Relaxed structures from a DFT study of a regular O atom near the interface of amorphous SiO2 on amorphous InGaZnO4 (model 2)

They can include metastable forms and reference structures, such as a clean host or a free molecule. Learned potentials proposed many of the starting structures, and made any amorphous part.

A reaction's end (Ga20HIn20O150Si35Zn20, charge +1), relaxed in r2SCAN:
246
Lattice="11 0 0 0 11 0 0 0 26.7144" pbc="T T T"
In 8.416 5.795 0.107
O 3.516 9.049 0.143
In 10.996 9.024 0.059
Zn 9.028 1.149 0.241
O 6.993 1.446 0.171
O 7.251 3.955 0.534
Zn 10.729 3.506 0.617
O 6.709 6.912 0.731
O 6.803 9.488 0.907
Zn 5.906 0.179 1.019
O 9.75 10.531 0.99
Ga 2.541 10.513 1.107
Zn 2.66 7.559 1.243
O 9.72 7.783 1.268
Zn 2.352 2.542 1.74
O 3.958 6.24 1.688
O 4.223 0.04 1.796
O 9.541 2.401 1.788
O 1.436 9.167 1.811
O 1.019 4.068 2.015
O 9.081 5.318 2.102
O 1.618 0.841 2.155
In 8.493 9.219 2.262
Zn 10.702 6.556 2.357
Zn 10.562 0.717 2.451
In 7.894 3.433 2.583
In 5.722 6.656 2.586
O 1.482 6.83 2.943
O 3.532 3.326 2.97
In 2.837 5.243 3.188
O 6.598 1.994 3.348
O 7.467 7.638 3.452
Ga 4.553 10.258 3.467
O 8.935 10.81 3.535
O 6.749 5.065 3.645
Ga 1.62 8.587 3.64
O 3.524 8.753 3.71
In 0.057 3.607 3.795
Ga 8.487 5.98 3.841
O 6.356 10.187 3.754
Zn 4.819 2.396 4.02
Zn 1.911 0.826 4.261
O 0.158 1.637 4.253
Ga 7.357 0.663 4.418
O 9.142 4.07 4.406
O 4.436 6.259 4.418
O 10.06 6.742 4.424
O 3.85 0.63 4.484
O 0.905 10.012 4.616
Zn 10.079 0.096 5.149
O 1.536 4.641 5.078
Zn 6.875 8.68 5.108
Ga 5.727 5.147 5.331
Ga 3.712 7.716 5.453
O 1.784 7.78 5.546
O 8.619 1.343 5.64
O 4.568 3.643 5.601
O 5.021 9.017 5.965
Ga 2.762 3.616 6.126
In 0.244 6.337 6.11
O 6.648 6.739 6.133
O 8.292 9.572 6.1
O 6.161 0.972 6.227
O 2.36 1.798 6.288
In 9.019 3.246 6.405
O 7.036 4.234 6.416
In 4.287 0.085 6.501
Ga 1.078 9.481 6.46
O 10.971 10.97 6.934
O 3.969 6.677 7.034
O 9.546 5.316 7.13
Zn 7.84 0.39 7.274
Zn 6.13 2.695 7.253
Ga 7.726 5.799 7.334
O 2.679 9.891 7.255
Ga 0.88 1.484 7.408
O 10.87 3.015 7.411
O 10.857 8.318 7.442
Zn 5.559 7.757 7.486
Ga 9.041 8.841 7.57
O 2.795 4.111 7.89
O 8.031 2.273 8.126
O 1.061 6.103 8.182
Ga 2.963 5.943 8.354
O 8.2 7.412 8.378
O 4.41 0.625 8.578
Zn 10.968 4.522 8.628
O 8.362 10.134 8.779
Zn 3.325 2.5 8.855
O 5.399 3.073 8.999
O 1.647 1.438 9.09
O 7.18 5.255 9.088
O 5.405 8.727 9.064
Ga 0.651 7.814 9.218
In 3.532 9.717 9.154
O 2.567 7.757 9.554
Ga 8.594 2.713 9.796
O 4.138 5.741 9.822
Ga 8.708 6.182 9.826
Ga 5.638 4.65 9.922
O 0.494 9.576 10.018
Zn 9.839 10.585 9.984
O 9.492 4.393 10.145
O 9.941 1.516 10.193
O 10.335 7.062 10.259
In 7.047 8.96 10.268
In 5.274 1.347 10.401
Ga 0.678 2.012 10.515
O 3.686 2.639 10.839
O 1.047 3.82 10.856
O 3.489 10.606 11.042
O 7.347 2.179 11.093
Ga 3.687 7.103 11.111
O 7.881 7.133 11.2
O 6.099 10.633 11.305
O 8.737 9.75 11.509
Ga 2.755 3.93 11.643
In 1.565 10.129 11.713
O 5.879 4.759 11.771
Zn 10.591 4.707 11.886
O 5.29 7.87 11.865
O 0.904 1.109 12.092
O 2.966 5.709 12.236
In 9.653 7.961 12.246
O 2.702 8.289 12.282
In 7.669 0.425 12.389
Zn 6.9 3.396 12.662
In 4.418 9.678 12.715
In 6.666 6.439 12.774
O 10.756 6.306 12.888
Zn 1.462 7.042 13.107
O 0.278 9.098 13.271
O 2.645 3.425 13.422
O 6.212 1.821 13.48
O 10.351 3.45 13.595
O 8.063 4.726 13.565
O 2.426 10.52 13.794
O 8.921 0.687 13.907
In 0.998 2.11 13.871
O 8.143 7.585 13.87
In 3.49 5.099 14.241
O 5.591 10.457 14.211
O 5.256 6.301 14.447
Si 1.115 9.881 14.452
Si 9.189 4.074 14.552
Si 5.63 0.982 14.746
O 0.158 0.09 15.004
O 2.175 6.509 15.071
O 4.169 1.54 15.202
Si 9.522 10.966 15.179
Si 8.144 8.116 15.389
O 9.023 9.454 15.416
O 8.362 3.044 15.497
O 1.665 2.529 15.722
O 9.906 5.026 15.722
O 3.988 8.298 15.749
O 1.385 8.918 15.724
Si 5.267 7.296 15.756
O 6.589 8.183 15.869
Si 2.474 7.783 16.029
O 6.598 1.174 16.055
Si 3.196 2.426 16.108
O 3.95 3.985 16.142
O 9.182 0.76 16.538
Si 7.995 1.848 16.516
O 8.806 7.191 16.558
Si 9.409 5.803 17.025
O 5.008 6.285 17
Si 4.727 4.75 17.401
O 3.192 1.934 17.637
O 2.26 7.45 17.619
O 6.123 4.064 17.726
H 0.535 6.677 17.672
O 7.987 2.398 18.042
O 8.544 5.007 18.105
O 10.73 6.278 18.086
O 0.76 0.755 18.367
Si 7.494 3.831 18.555
Si 2.035 1.742 18.738
O 3.765 4.674 18.672
O 1.404 3.158 19.221
Si 2.564 7.887 19.177
O 9.881 9.738 19.228
O 2.982 9.416 19.41
Si 10.865 0.03 19.527
O 3.695 6.985 19.844
O 2.901 1.051 19.925
Si 10.876 6.54 19.858
O 1.167 7.472 19.895
O 7.324 3.871 20.144
Si 3.823 5.405 20.124
O 9.94 1.116 20.316
O 0.058 5.064 20.446
O 9.654 7.406 20.409
Si 2.57 10.58 20.494
Si 1.256 3.937 20.629
Si 9.273 9 20.587
O 0.972 10.47 20.584
O 5.229 5.25 20.827
O 7.691 9.049 20.946
O 2.596 4.786 20.966
Si 6.482 4.438 21.417
Si 9.403 0.588 21.767
O 1.011 2.833 21.768
O 9.835 9.972 21.803
O 7.781 0.536 21.853
O 3.211 10.453 21.936
Si 7.241 10.02 22.214
O 5.874 3.215 22.266
O 7.36 5.459 22.265
O 5.654 9.872 22.31
O 10.049 1.514 22.909
Si 4.395 10.593 23.013
Si 0.474 2.25 23.182
O 8.802 7.419 23.347
O 4.859 1.088 23.385
O 9.646 5.013 23.389
Si 8.275 5.886 23.531
Si 5.304 2.612 23.637
O 7.866 9.755 23.689
O 1.387 1.203 24.027
O 3.953 3.357 24.193
O 0.48 3.481 24.203
O 0.959 6.002 24.279
O 3.859 9.889 24.348
Si 8.874 8.674 24.378
Si 10.791 4.896 24.502
O 6.463 2.803 24.762
O 3.233 7.331 24.812
O 10.319 9.162 24.825
O 7.582 5.637 24.934
Si 2.066 6.368 25.405
O 5.586 8.349 25.445
Si 3.997 8.655 25.375
Si 1.208 1.259 25.661
Si 3.467 3.516 25.73
O 8.155 8.201 25.777
O 2.753 4.949 25.927
O 10.241 4.901 26.044
O 10.786 1.832 26.182
O 2.384 2.352 26.253
O 1.532 10.799 26.262
Si 6.377 2.904 26.387
Si 6.738 8.264 26.546
O 1.303 7.146 26.597
O 4.768 3.173 26.677

A reaction's end (Ga20HIn20O150Si35Zn20, charge +1), relaxed in r2SCAN:
246
Lattice="11 0 0 0 11 0 0 0 26.7144" pbc="T T T"
O 6.978 1.456 0.108
In 8.399 5.801 0.103
In 10.997 9.039 0.087
Zn 9.016 1.158 0.235
O 3.52 9.057 0.166
O 7.25 3.96 0.514
Zn 10.709 3.526 0.622
O 6.701 6.923 0.742
O 6.795 9.507 0.909
Zn 5.908 0.211 1.016
O 9.739 10.546 0.992
Ga 2.545 10.527 1.124
Zn 2.656 7.561 1.251
O 9.721 7.8 1.288
Zn 2.339 2.556 1.742
O 3.954 6.24 1.688
O 4.231 0.055 1.803
O 9.522 2.405 1.778
O 1.437 9.179 1.82
O 1.004 4.074 2.018
O 9.071 5.323 2.094
O 1.616 0.853 2.161
In 8.482 9.227 2.273
Zn 10.694 6.561 2.37
Zn 10.552 0.73 2.455
In 7.882 3.436 2.581
In 5.714 6.661 2.597
O 1.482 6.835 2.939
O 3.538 3.335 2.953
In 2.836 5.247 3.195
O 6.59 1.982 3.331
O 7.465 7.636 3.458
Ga 4.559 10.259 3.469
O 8.933 10.816 3.539
O 6.742 5.061 3.641
Ga 1.623 8.589 3.647
O 3.528 8.753 3.709
In 0.054 3.614 3.806
Ga 8.481 5.977 3.843
O 6.361 10.182 3.759
Zn 4.81 2.391 4.013
O 0.151 1.64 4.25
Zn 1.908 0.83 4.274
Ga 7.351 0.666 4.425
O 9.133 4.066 4.401
O 4.433 6.258 4.418
O 10.061 6.73 4.425
O 3.852 0.626 4.49
O 0.908 10.014 4.622
O 1.538 4.64 5.078
Zn 6.877 8.677 5.119
Zn 10.077 0.092 5.154
Ga 5.722 5.139 5.333
Ga 3.712 7.714 5.458
O 1.785 7.776 5.544
O 8.62 1.343 5.642
O 4.56 3.638 5.589
O 5.024 9.01 5.97
Ga 2.76 3.61 6.131
In 0.243 6.334 6.119
O 6.646 6.729 6.127
O 8.302 9.567 6.102
O 6.167 0.963 6.225
O 2.353 1.793 6.279
In 9.022 3.243 6.408
O 7.031 4.221 6.411
In 4.293 0.073 6.508
Ga 1.079 9.479 6.466
O 10.97 10.965 6.937
O 3.972 6.666 7.03
O 9.545 5.306 7.123
Zn 7.852 0.381 7.28
Zn 6.141 2.68 7.261
Ga 7.726 5.789 7.327
O 2.682 9.88 7.26
Ga 0.881 1.478 7.411
O 10.876 3.012 7.41
O 10.863 8.312 7.445
Zn 5.561 7.742 7.492
Ga 9.044 8.831 7.575
O 2.799 4.1 7.894
O 8.037 2.262 8.126
O 1.064 6.089 8.178
Ga 2.966 5.936 8.357
O 8.199 7.398 8.366
O 4.417 0.605 8.584
Zn 10.982 4.505 8.644
O 8.369 10.12 8.785
Zn 3.334 2.49 8.862
O 5.397 3.049 9.001
O 1.657 1.424 9.086
O 7.185 5.236 9.076
O 5.411 8.717 9.068
Ga 0.66 7.803 9.222
In 3.534 9.701 9.164
O 2.572 7.736 9.549
Ga 8.598 2.695 9.8
O 4.154 5.733 9.811
Ga 8.712 6.165 9.815
Ga 5.644 4.631 9.915
O 0.506 9.558 10.04
Zn 9.848 10.565 9.997
O 9.494 4.376 10.142
O 9.947 1.497 10.186
O 10.335 7.05 10.243
In 7.051 8.945 10.28
In 5.272 1.318 10.418
Ga 0.685 1.982 10.516
O 3.686 2.615 10.848
O 1.043 3.793 10.853
O 7.349 2.152 11.091
Ga 3.699 7.074 11.116
O 3.502 10.583 11.055
O 7.888 7.12 11.183
O 6.114 10.611 11.323
O 8.753 9.732 11.518
Ga 2.745 3.897 11.654
In 1.579 10.101 11.742
O 5.884 4.73 11.755
Zn 10.583 4.676 11.895
O 5.302 7.84 11.873
O 0.908 1.082 12.096
O 2.974 5.677 12.229
In 9.669 7.938 12.239
O 2.715 8.26 12.28
In 7.688 0.411 12.4
Zn 6.893 3.37 12.661
In 4.428 9.639 12.732
In 6.696 6.402 12.759
O 10.773 6.285 12.866
Zn 1.464 7.034 13.136
O 0.312 9.041 13.325
O 2.616 3.403 13.437
O 6.214 1.791 13.484
O 8.066 4.716 13.521
O 10.338 3.448 13.6
O 8.18 7.566 13.845
O 2.445 10.489 13.805
O 9.003 0.722 13.862
In 0.959 2.095 13.87
In 3.49 5.079 14.23
O 5.578 10.436 14.228
O 5.31 6.195 14.427
Si 1.148 9.848 14.492
Si 9.161 4.068 14.551
Si 5.624 0.96 14.754
O 0.178 0.051 15.031
O 2.195 6.496 15.078
O 4.177 1.549 15.219
Si 9.537 10.985 15.159
O 8.282 3.012 15.423
Si 8.198 8.1 15.365
O 8.968 9.502 15.365
O 4.073 8.223 15.634
O 1.63 2.439 15.732
O 9.831 4.982 15.747
Si 5.336 7.207 15.721
O 1.475 8.919 15.782
O 6.646 8.099 15.855
Si 2.561 7.762 16.021
O 6.599 1.123 16.061
Si 3.164 2.408 16.107
O 3.845 3.993 16.156
O 9.197 0.791 16.516
Si 7.979 1.849 16.493
O 8.95 7.253 16.518
Si 9.335 5.793 17.048
O 5.106 6.201 16.978
Si 4.616 4.734 17.427
O 2.598 7.492 17.627
O 3.182 1.942 17.651
O 8.109 5.089 17.832
O 5.836 3.831 17.901
O 7.96 2.439 18.004
O 10.463 6.02 18.219
O 0.776 0.732 18.426
Si 7.339 3.833 18.502
O 3.596 4.877 18.654
Si 2.044 1.751 18.761
Si 2.578 7.941 19.153
O 1.391 3.151 19.254
H 0.311 8.569 19.331
O 10.052 9.61 19.337
O 0.908 7.767 19.529
O 3.012 9.44 19.485
Si 10.902 0.034 19.605
Si 10.772 6.452 19.725
O 2.926 1.078 19.952
O 7.347 3.93 20.114
Si 3.772 5.396 20.18
O 3.259 6.933 20.171
O 9.888 1.054 20.335
O 0.379 5.229 20.55
O 9.689 7.354 20.52
Si 2.61 10.625 20.558
Si 1.351 3.902 20.686
O 5.28 5.395 20.676
Si 9.294 8.932 20.71
O 1.01 10.506 20.674
O 7.706 9.031 20.993
O 2.805 4.489 21.09
Si 6.477 4.534 21.352
Si 9.377 0.569 21.814
O 0.94 2.796 21.769
O 7.759 0.518 21.874
O 9.842 9.96 21.874
O 3.23 10.495 22
O 5.804 3.352 22.219
O 7.354 5.531 22.234
O 5.646 9.848 22.343
Si 7.229 10.007 22.256
O 10.013 1.51 22.943
Si 4.43 10.638 23.057
Si 0.44 2.251 23.207
O 4.932 1.14 23.328
O 9.632 5.039 23.377
O 8.807 7.454 23.353
Si 8.266 5.919 23.518
Si 5.3 2.686 23.593
O 7.859 9.771 23.731
O 1.367 1.212 24.04
O 3.926 3.363 24.171
O 0.462 3.504 24.197
O 0.948 6.026 24.272
Si 8.876 8.689 24.412
O 3.906 9.976 24.416
Si 10.777 4.922 24.495
O 6.462 2.877 24.716
O 3.207 7.396 24.791
O 10.32 9.18 24.85
O 7.568 5.667 24.917
Si 2.061 6.404 25.39
Si 3.999 8.689 25.393
O 5.581 8.347 25.452
Si 1.205 1.276 25.677
Si 3.458 3.541 25.713
O 8.153 8.201 25.798
O 2.767 4.988 25.896
O 10.227 4.921 26.036
O 10.78 1.849 26.183
O 2.372 2.386 26.249
Si 6.376 2.928 26.347
O 1.541 10.819 26.276
O 4.768 3.193 26.643
O 1.302 7.165 26.594
Si 6.729 8.274 26.56

A reaction's end (Ga20HIn20O150Si35Zn20, charge +1), relaxed in r2SCAN:
246
Lattice="11 0 0 0 11 0 0 0 26.7144" pbc="T T T"
In 8.408 5.789 0.102
O 3.51 9.048 0.138
In 10.99 9.023 0.057
Zn 9.023 1.149 0.237
O 6.987 1.444 0.166
O 7.246 3.95 0.532
Zn 10.725 3.505 0.614
O 6.706 6.91 0.732
O 6.795 9.483 0.907
Zn 5.898 0.174 1.005
O 9.745 10.532 0.989
Ga 2.536 10.513 1.103
Zn 2.656 7.558 1.238
O 9.718 7.786 1.271
Zn 2.347 2.545 1.735
O 3.955 6.242 1.689
O 4.219 0.039 1.791
O 9.538 2.401 1.788
O 1.433 9.166 1.809
O 1.014 4.069 2.013
O 9.075 5.319 2.101
O 1.615 0.842 2.151
In 8.489 9.22 2.26
Zn 10.559 0.719 2.448
Zn 10.7 6.555 2.354
In 7.891 3.435 2.582
In 5.721 6.657 2.587
O 1.48 6.83 2.944
O 3.524 3.325 2.972
In 2.836 5.245 3.189
O 6.597 1.998 3.352
O 7.465 7.64 3.454
Ga 4.552 10.261 3.463
O 8.933 10.811 3.536
O 6.748 5.066 3.648
Ga 1.618 8.588 3.637
O 3.522 8.756 3.711
In 0.055 3.609 3.793
Ga 8.485 5.982 3.841
O 6.354 10.19 3.756
Zn 4.817 2.4 4.018
Zn 1.91 0.826 4.254
O 0.159 1.638 4.252
Ga 7.357 0.666 4.417
O 9.141 4.071 4.407
O 4.436 6.261 4.418
O 10.059 6.742 4.425
O 3.848 0.633 4.481
O 0.904 10.014 4.614
Zn 10.079 0.099 5.148
O 1.534 4.641 5.081
Zn 6.872 8.682 5.109
Ga 5.727 5.149 5.335
Ga 3.711 7.719 5.452
O 1.783 7.781 5.546
O 8.619 1.345 5.642
O 4.567 3.645 5.6
O 5.02 9.02 5.967
Ga 2.762 3.617 6.127
In 0.244 6.336 6.11
O 6.648 6.74 6.139
O 8.29 9.571 6.103
O 6.161 0.975 6.231
O 2.363 1.799 6.292
In 9.019 3.248 6.406
O 7.035 4.235 6.423
In 4.286 0.09 6.498
Ga 1.077 9.482 6.457
O 10.971 10.97 6.934
O 3.97 6.678 7.032
O 9.544 5.317 7.136
Zn 7.842 0.389 7.274
Zn 6.133 2.694 7.26
Ga 7.724 5.798 7.343
O 2.678 9.895 7.253
Ga 0.88 1.484 7.409
O 10.869 3.015 7.415
O 10.857 8.318 7.442
Zn 5.557 7.759 7.487
Ga 9.04 8.839 7.571
O 2.798 4.11 7.893
O 8.036 2.271 8.13
O 1.064 6.102 8.183
Ga 2.967 5.943 8.354
O 8.197 7.414 8.386
O 4.41 0.63 8.577
Zn 10.969 4.523 8.63
O 8.367 10.134 8.78
Zn 3.326 2.498 8.855
O 5.407 3.073 9.009
O 1.644 1.438 9.093
O 7.187 5.252 9.1
O 5.406 8.729 9.067
In 3.533 9.72 9.149
Ga 0.656 7.815 9.217
O 2.574 7.754 9.547
Ga 8.596 2.715 9.799
O 4.153 5.742 9.817
Ga 8.715 6.184 9.833
Ga 5.647 4.647 9.94
O 0.51 9.581 10.013
Zn 9.849 10.58 9.981
O 9.937 1.512 10.208
O 9.496 4.393 10.151
O 10.338 7.072 10.261
In 7.055 8.955 10.267
In 5.278 1.349 10.403
Ga 0.676 2.007 10.52
O 3.686 2.639 10.839
O 1.04 3.817 10.865
O 3.498 10.611 11.037
O 7.349 2.191 11.101
Ga 3.706 7.104 11.099
O 7.886 7.129 11.209
O 6.111 10.637 11.305
O 8.744 9.748 11.505
Ga 2.749 3.925 11.641
In 1.577 10.13 11.713
O 5.878 4.758 11.796
Zn 10.575 4.694 11.9
O 5.305 7.869 11.859
O 0.914 1.11 12.101
O 2.975 5.707 12.227
In 9.648 7.962 12.259
O 2.717 8.286 12.269
In 7.69 0.434 12.379
Zn 6.913 3.397 12.689
In 4.444 9.684 12.694
In 6.676 6.442 12.792
O 10.758 6.306 12.884
Zn 1.468 7.026 13.044
O 0.287 9.094 13.27
O 2.639 3.428 13.423
O 6.222 1.805 13.482
O 10.336 3.47 13.607
O 8.056 4.741 13.595
O 2.446 10.495 13.795
O 8.946 0.689 13.895
In 0.971 2.129 13.872
O 8.139 7.594 13.88
In 3.52 5.088 14.224
O 5.588 10.439 14.222
Si 1.12 9.884 14.444
O 5.23 6.348 14.459
Si 9.19 4.101 14.593
Si 5.641 0.966 14.752
O 0.169 0.089 15.002
O 2.195 6.506 15.049
O 4.178 1.525 15.199
Si 9.529 10.965 15.174
Si 8.16 8.106 15.41
O 9.026 9.456 15.408
O 8.356 3.041 15.499
O 1.667 2.514 15.717
O 1.393 8.925 15.731
O 9.919 5.029 15.755
Si 5.289 7.282 15.81
O 6.599 8.182 15.893
O 3.99 8.272 15.921
Si 2.465 7.778 15.98
O 6.612 1.16 16.058
Si 3.198 2.412 16.097
O 3.96 3.971 16.125
O 9.197 0.761 16.531
Si 8.006 1.845 16.523
O 8.827 7.189 16.56
O 5.063 6.232 17.022
Si 9.486 5.83 17.088
Si 4.739 4.699 17.402
O 3.192 1.931 17.63
O 2.119 7.389 17.633
H 1.199 6.944 17.686
O 6.1 3.974 17.763
O 8.014 2.384 18.05
O 8.502 5.011 18.07
O 10.741 6.288 18.103
O 0.763 0.745 18.361
Si 7.51 3.82 18.555
O 3.735 4.657 18.646
Si 2.032 1.741 18.729
O 1.399 3.149 19.219
O 9.883 9.735 19.221
Si 2.528 7.875 19.285
O 2.961 9.4 19.405
Si 10.859 0.028 19.52
Si 10.827 6.503 19.765
O 3.705 6.959 19.801
O 2.909 1.044 19.909
O 1.147 7.436 19.945
O 7.348 3.86 20.149
Si 3.818 5.368 20.103
O 9.939 1.114 20.31
O 0.041 5.055 20.448
O 9.647 7.398 20.396
Si 2.562 10.589 20.493
Si 1.232 3.94 20.622
Si 9.273 8.982 20.576
O 0.97 10.473 20.582
O 5.232 5.225 20.786
O 7.689 9.046 20.938
O 2.588 4.78 20.953
Si 6.487 4.428 21.404
O 7.78 0.533 21.847
Si 9.401 0.58 21.759
O 1.012 2.829 21.764
O 9.831 9.964 21.792
O 3.216 10.437 21.924
Si 7.245 10.015 22.205
O 5.866 3.214 22.258
O 7.337 5.462 22.266
O 5.656 9.868 22.305
O 10.049 1.505 22.903
Si 4.398 10.588 23.008
Si 0.469 2.248 23.174
O 8.793 7.414 23.348
O 4.852 1.087 23.375
O 9.626 5.004 23.391
Si 8.26 5.884 23.528
Si 5.299 2.61 23.63
O 7.864 9.753 23.684
O 1.384 1.204 24.024
O 3.948 3.354 24.188
O 0.469 3.479 24.198
O 0.946 5.999 24.277
O 3.858 9.885 24.341
Si 8.869 8.671 24.375
Si 10.778 4.892 24.496
O 6.457 2.799 24.757
O 3.222 7.331 24.807
O 10.315 9.158 24.823
O 7.566 5.638 24.933
Si 2.055 6.366 25.4
O 5.579 8.342 25.445
Si 3.991 8.651 25.37
Si 1.204 1.259 25.656
Si 3.462 3.515 25.724
O 8.15 8.201 25.777
O 2.748 4.949 25.921
O 10.233 4.898 26.042
O 10.781 1.831 26.18
O 2.378 2.353 26.25
O 1.527 10.799 26.259
Si 6.372 2.902 26.382
Si 6.733 8.259 26.545
O 1.298 7.144 26.596
O 4.763 3.173 26.672

A reaction's end (Ga20HIn20O150Si35Zn20, charge +1), relaxed in HSE06:
246
Lattice="11 0 0 0 11 0 0 0 26.7144" pbc="T T T"
O 6.941 1.41 0.081
In 8.34 5.703 0.058
In 0.003 9.05 0.095
O 3.53 9.073 0.137
Zn 9.001 1.149 0.205
O 7.224 3.903 0.507
Zn 10.69 3.522 0.625
O 6.715 6.881 0.731
Zn 5.881 0.128 0.949
O 6.816 9.457 0.909
O 9.744 10.559 0.98
Ga 2.546 10.547 1.118
Zn 2.678 7.58 1.237
O 9.775 7.858 1.344
O 9.48 2.394 1.736
Zn 2.319 2.594 1.748
O 3.982 6.274 1.713
O 4.234 0.037 1.804
O 1.465 9.19 1.813
O 0.964 4.085 2.029
O 9.047 5.33 2.053
O 1.628 0.874 2.153
Zn 10.719 6.546 2.345
In 8.509 9.239 2.273
Zn 10.547 0.762 2.435
In 7.892 3.434 2.589
In 5.743 6.667 2.6
O 1.507 6.848 2.938
O 3.513 3.368 2.971
In 2.869 5.288 3.214
O 6.597 2.021 3.373
O 7.474 7.646 3.453
Ga 4.559 10.281 3.484
O 8.928 10.824 3.534
O 6.758 5.078 3.643
Ga 1.638 8.602 3.642
O 3.533 8.777 3.733
In 0.088 3.641 3.848
Ga 8.496 5.984 3.806
O 6.355 10.2 3.776
Zn 4.8 2.416 4.019
O 0.151 1.66 4.223
Zn 1.906 0.837 4.273
Ga 7.356 0.676 4.418
O 9.147 4.06 4.373
O 4.451 6.283 4.426
O 10.082 6.694 4.402
O 3.855 0.641 4.51
O 0.917 10.022 4.619
Zn 10.086 0.116 5.144
O 1.549 4.669 5.089
Zn 6.882 8.691 5.122
Ga 5.738 5.157 5.332
Ga 3.716 7.734 5.467
O 1.786 7.796 5.544
O 8.614 1.348 5.64
O 4.563 3.677 5.586
O 5.03 9.022 5.983
Ga 2.773 3.641 6.141
In 0.252 6.365 6.109
O 6.64 6.73 6.143
O 8.307 9.571 6.112
O 6.164 0.972 6.255
O 2.342 1.836 6.272
In 9.007 3.247 6.384
O 7.045 4.229 6.411
In 4.31 0.074 6.523
Ga 1.093 9.502 6.466
O 10.994 10.992 6.92
O 3.95 6.7 7.042
O 9.547 5.321 7.086
Zn 7.855 0.385 7.279
Zn 6.158 2.693 7.279
Ga 7.734 5.796 7.326
O 2.695 9.896 7.27
Ga 0.88 1.513 7.404
O 10.854 3.027 7.376
O 10.873 8.341 7.448
Zn 5.552 7.748 7.502
Ga 9.051 8.837 7.58
O 2.812 4.129 7.9
O 8.05 2.274 8.13
O 1.05 6.107 8.169
Ga 2.954 5.962 8.368
O 8.216 7.397 8.353
O 4.407 0.615 8.6
Zn 10.918 4.543 8.584
O 8.374 10.118 8.791
Zn 3.324 2.519 8.884
O 5.403 3.067 9.015
O 1.637 1.478 9.084
O 7.176 5.264 9.072
O 5.419 8.734 9.077
Ga 0.649 7.819 9.229
In 3.544 9.702 9.171
O 2.558 7.743 9.555
Ga 8.603 2.7 9.805
O 4.15 5.755 9.818
Ga 8.695 6.19 9.822
Ga 5.641 4.655 9.917
Zn 9.838 10.573 10.018
O 9.488 4.392 10.126
O 0.495 9.566 10.061
O 9.947 1.507 10.203
O 10.313 7.076 10.242
In 7.049 8.978 10.281
In 5.283 1.34 10.405
Ga 0.681 1.984 10.539
O 3.707 2.628 10.865
O 1.044 3.772 10.927
O 7.355 2.157 11.098
Ga 3.679 7.069 11.137
O 3.479 10.554 11.059
O 7.864 7.147 11.184
O 6.104 10.636 11.308
O 8.73 9.741 11.528
Ga 2.747 3.881 11.693
O 5.91 4.75 11.75
In 1.567 10.092 11.756
Zn 10.574 4.676 11.904
O 5.272 7.842 11.897
O 0.913 1.076 12.114
O 2.98 5.662 12.25
In 9.646 7.948 12.242
O 2.69 8.249 12.287
In 7.662 0.417 12.408
Zn 6.889 3.378 12.669
In 4.403 9.634 12.729
O 10.748 6.3 12.848
In 6.678 6.42 12.761
Zn 1.439 7.035 13.156
O 0.297 9.035 13.332
O 6.212 1.793 13.491
O 2.63 3.403 13.475
O 10.329 3.431 13.615
O 8.058 4.701 13.559
O 8.157 7.564 13.847
O 2.427 10.471 13.81
O 8.954 0.664 13.891
In 0.961 2.104 13.876
O 5.55 10.442 14.206
In 3.482 5.089 14.251
O 5.299 6.194 14.436
Si 1.13 9.841 14.497
Si 9.155 4.043 14.572
Si 5.614 0.956 14.749
O 0.157 0.037 15.035
O 2.187 6.499 15.083
O 4.178 1.554 15.222
Si 9.521 10.946 15.178
O 8.296 2.979 15.448
Si 8.183 8.075 15.373
O 8.99 9.451 15.397
O 4.064 8.216 15.643
O 1.631 2.416 15.736
Si 5.327 7.204 15.728
O 9.838 4.951 15.763
O 1.466 8.913 15.785
O 6.63 8.103 15.856
Si 2.553 7.762 16.024
O 6.589 1.098 16.055
Si 3.162 2.405 16.109
O 3.833 3.993 16.166
O 9.174 0.744 16.536
Si 7.967 1.81 16.5
O 8.9 7.197 16.519
O 5.104 6.195 16.98
Si 9.335 5.76 17.058
Si 4.619 4.728 17.429
O 2.592 7.483 17.625
O 3.186 1.938 17.651
O 5.844 3.828 17.881
O 8.144 5.034 17.865
O 7.931 2.39 18.013
O 10.468 6.03 18.212
O 0.788 0.731 18.431
Si 7.335 3.793 18.505
O 3.614 4.872 18.665
Si 2.055 1.744 18.764
Si 2.588 7.935 19.147
O 1.409 3.144 19.261
H 0.331 8.556 19.335
O 10.07 9.608 19.33
O 0.92 7.757 19.527
O 3.019 9.434 19.466
Si 10.917 0.028 19.603
Si 10.778 6.45 19.717
O 2.941 1.066 19.947
O 7.321 3.889 20.113
Si 3.78 5.401 20.185
O 3.278 6.939 20.165
O 9.903 1.047 20.33
O 0.376 5.221 20.534
O 9.705 7.357 20.513
Si 2.623 10.612 20.544
Si 1.356 3.906 20.683
O 5.282 5.394 20.688
Si 9.312 8.933 20.695
O 1.026 10.498 20.666
O 7.726 9.03 20.978
O 2.8 4.507 21.091
Si 6.475 4.52 21.347
Si 9.392 0.564 21.806
O 0.946 2.808 21.771
O 7.778 0.508 21.875
O 9.856 9.957 21.862
O 3.252 10.463 21.979
O 5.801 3.351 22.223
O 7.377 5.516 22.2
Si 7.256 9.996 22.248
O 5.674 9.845 22.326
O 10.024 1.51 22.93
Si 4.45 10.622 23.032
Si 0.443 2.256 23.202
O 4.924 1.131 23.299
O 8.812 7.436 23.349
O 9.638 5.034 23.371
Si 8.268 5.904 23.494
Si 5.29 2.671 23.582
O 7.879 9.749 23.722
O 1.366 1.22 24.036
O 3.918 3.346 24.158
O 0.458 3.505 24.193
O 0.949 6.02 24.277
Si 8.886 8.664 24.41
O 3.943 9.957 24.392
Si 10.776 4.921 24.492
O 6.444 2.846 24.71
O 3.213 7.395 24.774
O 7.545 5.637 24.874
O 10.322 9.153 24.862
Si 2.071 6.406 25.381
Si 4.014 8.679 25.377
O 5.591 8.32 25.461
Si 1.201 1.289 25.67
Si 3.452 3.538 25.695
O 8.164 8.161 25.789
O 2.789 4.995 25.878
O 10.208 4.917 26.023
O 10.775 1.853 26.169
O 2.356 2.407 26.239
Si 6.347 2.88 26.337
O 1.547 10.839 26.272
O 4.75 3.171 26.63
O 1.324 7.167 26.586
Si 6.748 8.232 26.555
